Monoclinic NbSn2ReSe8 from first principles

NbSn2ReSe8 was derived from Nb3ReSe8 (Cm; itself a constructed crystal) by replacing 66.7% of the Nb by Sn in an ordered pattern.

Structure relaxed by rev-vdW-DF2 in the program VASP. Also run on that structure: r2SCAN+rVV10 (VASP) and TASK (VASP).

Computing times, on virtual CPUs of a shared Intel Xeon server
Method | k-points | One run
rev-vdW-DF2 (VASP) | 9×9×3 | 2.7 min on 8 CPUs
r2SCAN+rVV10 (VASP) | 9×9×3 | 8.1 min on 4 CPUs
TASK (VASP) | 9×9×3 | 32 min on 4 CPUs
One run is the wall time to compute the 12-atom cell from scratch, at fixed geometry with those k-points, plus any analysis of its bands, orbitals and charges, which differs between methods.

The cell's proportions changed by 22% as it relaxed. TASK is a meta-GGA for band gaps, whose exchange depends strongly on the kinetic energy density, with LDA correlation. The density of states is a broadened average over interpolated bands, and can be 20% or more from the value at the Fermi level itself.

The crystal is monoclinic (Cm). Its primitive cell in POSCAR format:
NbSn2ReSe8
1.0
0 -3.5197 0
-6.1156 1.7598 0.3114
2.1069 0 -13.2942
Se Sn Nb Re
8 2 1 1
Direct
0.1323 0.2646 0.2044
0.1412 0.2825 0.6951
0.3595 0.719 0.8641
0.3607 0.7213 0.365
0.6442 0.2885 0.9185
0.6389 0.2779 0.4209
0.864 0.728 0.6507
0.8707 0.7413 0.1601
0.9956 0.9912 0.9929
0.9953 0.9906 0.5036
0.5082 0.0165 0.7487
0.5054 0.0107 0.2546

Property | Method and value
Formation energy (eV/atom) | rev-vdW-DF2 gives −0.283
Volume per atom (Å³) | rev-vdW-DF2 gives 23.65
Density of states within 0.4 eV of E_F (states/eV per atom) | rev-vdW-DF2 gives 0.50, r2SCAN+rVV10 gives 0.44, TASK gives 0.38

It has no band gap in rev-vdW-DF2.